Relaxed structures from a DFT study of NH3 adsorbed on Si(100)-(2×1), with one NH2 and one H on each dimer, and every NH2 on the same side of the row

They can include metastable forms and reference structures, such as a clean host or a free molecule. Learned potentials proposed many of the starting structures, and made any amorphous part.

A slab (H31N5Si56), relaxed in r2SCAN+rVV10 with the first 32 atoms held:
92
Lattice="10.8715 0 0 0 10.8715 0 0 0 28" pbc="T T F"
H 0.806 0.806 5.006
H 6.239 0.804 5
H 1.912 1.912 5.006
H 7.35 1.914 5
H 3.524 3.524 5.006
H 8.957 3.522 5
H 4.63 4.63 5.006
H 10.068 4.632 5
H 0.804 6.239 5
H 6.242 6.242 5.006
H 7.348 7.348 5.006
H 1.914 7.35 5
H 3.522 8.957 5
H 8.959 8.959 5.006
H 4.632 10.068 5
H 10.066 10.066 5.006
Si 0 0 5.928
Si 5.436 0 5.928
Si 2.718 2.718 5.928
Si 8.154 2.718 5.928
Si 0 5.436 5.928
Si 5.436 5.436 5.928
Si 2.718 8.154 5.928
Si 8.154 8.154 5.928
Si 4.077 1.359 7.287
Si 9.513 1.359 7.287
Si 1.359 4.077 7.287
Si 6.795 4.077 7.287
Si 4.077 6.795 7.287
Si 9.513 6.795 7.287
Si 1.359 9.513 7.287
Si 6.795 9.513 7.287
Si 8.131 0.024 8.644
Si 5.46 2.699 8.644
Si 10.848 2.741 8.643
Si 8.171 5.414 8.644
Si 2.697 5.46 8.645
Si 0.026 8.132 8.643
Si 5.412 8.176 8.645
Si 2.741 10.844 8.642
Si 1.357 1.353 9.913
Si 4.083 4.084 9.923
Si 6.789 6.793 9.925
Si 9.516 9.514 9.917
Si 6.794 1.361 10.081
Si 9.508 4.077 10.078
Si 1.366 6.8 10.083
Si 4.074 9.509 10.085
Si 0.002 -0.001 11.241
Si 2.729 2.704 11.22
Si 8.162 8.148 11.228
Si 5.429 5.445 11.261
Si 8.157 2.714 11.483
Si 0.004 5.434 11.466
Si 2.729 8.146 11.498
Si 5.443 10.863 11.476
Si 9.6 1.295 12.735
Si 4.01 1.425 12.72
Si 1.449 4.003 12.688
Si 6.726 4.148 12.73
Si 9.45 6.865 12.717
Si 6.889 9.442 12.711
Si 1.287 9.584 12.728
Si 4.171 6.741 12.78
Si 2.21 0.512 13.937
Si 4.92 3.226 13.933
Si 7.66 5.943 13.937
Si 10.359 8.663 13.938
Si 0.527 2.245 13.956
Si 3.206 4.936 13.958
Si 5.989 7.689 14.007
Si 8.663 10.387 13.966
H 2.586 0.142 15.34
H 5.291 2.844 15.335
H 8.069 5.553 15.326
H 10.736 8.28 15.336
N 0.24 2.783 15.598
N 2.759 5.325 15.607
N 5.792 8.194 15.649
N 8.315 10.86 15.607
H 7.85 0.881 15.718
H 10.492 3.58 15.685
H 2.41 6.263 15.761
H 5.166 8.968 15.829
H 2.116 4.659 16.026
H 10.8 2.065 16.242
H 7.819 10.162 16.151
H 5.662 7.445 16.339
H 4.571 5.358 16.811
H 6.157 4.973 16.936
N 5.454 5.635 17.243
H 5.355 5.511 18.244

A slab (H31N5Si56), relaxed in r2SCAN+rVV10 with the first 32 atoms held:
92
Lattice="10.8715 0 0 0 10.8715 0 0 0 28" pbc="T T F"
H 0.806 0.806 5.006
H 6.239 0.804 5
H 1.912 1.912 5.006
H 7.35 1.914 5
H 3.524 3.524 5.006
H 8.957 3.522 5
H 4.63 4.63 5.006
H 10.068 4.632 5
H 0.804 6.239 5
H 6.242 6.242 5.006
H 7.348 7.348 5.006
H 1.914 7.35 5
H 3.522 8.957 5
H 8.959 8.959 5.006
H 4.632 10.068 5
H 10.066 10.066 5.006
Si 0 0 5.928
Si 5.436 0 5.928
Si 2.718 2.718 5.928
Si 8.154 2.718 5.928
Si 0 5.436 5.928
Si 5.436 5.436 5.928
Si 2.718 8.154 5.928
Si 8.154 8.154 5.928
Si 4.077 1.359 7.287
Si 9.513 1.359 7.287
Si 1.359 4.077 7.287
Si 6.795 4.077 7.287
Si 4.077 6.795 7.287
Si 9.513 6.795 7.287
Si 1.359 9.513 7.287
Si 6.795 9.513 7.287
Si 8.131 0.024 8.644
Si 5.459 2.697 8.643
Si 10.849 2.741 8.643
Si 8.173 5.415 8.643
Si 2.695 5.46 8.646
Si 0.024 8.132 8.643
Si 5.412 8.176 8.644
Si 2.74 10.847 8.642
Si 1.357 1.355 9.916
Si 4.081 4.081 9.922
Si 6.79 6.794 9.923
Si 9.515 9.513 9.919
Si 6.793 1.36 10.081
Si 9.511 4.079 10.078
Si 1.362 6.8 10.085
Si 4.073 9.509 10.082
Si 2.727 2.707 11.227
Si 8.159 8.148 11.233
Si 0.004 10.868 11.241
Si 5.433 5.44 11.252
Si 8.161 2.714 11.478
Si 0.002 5.436 11.474
Si 2.725 8.149 11.494
Si 5.44 10.861 11.475
Si 9.6 1.294 12.728
Si 4.008 1.421 12.72
Si 1.443 4.003 12.7
Si 6.73 4.145 12.724
Si 9.447 6.87 12.727
Si 6.886 9.445 12.716
Si 1.286 9.583 12.734
Si 4.163 6.732 12.757
Si 2.208 0.512 13.942
Si 4.917 3.233 13.912
Si 7.647 5.947 13.934
Si 10.358 8.665 13.949
Si 0.519 2.241 13.961
Si 3.189 4.95 13.96
Si 5.964 7.684 13.984
Si 8.665 10.39 13.964
H 2.588 0.143 15.343
H 5.296 2.846 15.316
H 8.039 5.56 15.332
H 10.727 8.29 15.349
N 2.607 5.394 15.529
N 8.322 0.013 15.603
N 0.211 2.779 15.598
N 5.7 8.191 15.627
H 7.822 0.889 15.696
H 10.502 3.606 15.674
H 5.111 9.004 15.754
H 2.042 4.702 16.007
H 10.717 2.072 16.226
H 3.258 5.834 16.168
H 7.855 10.185 16.17
H 5.42 7.452 16.271
H 5.427 4.682 16.564
N 5.488 5.479 17.191
H 6.477 5.639 17.349
H 5.097 5.175 18.076
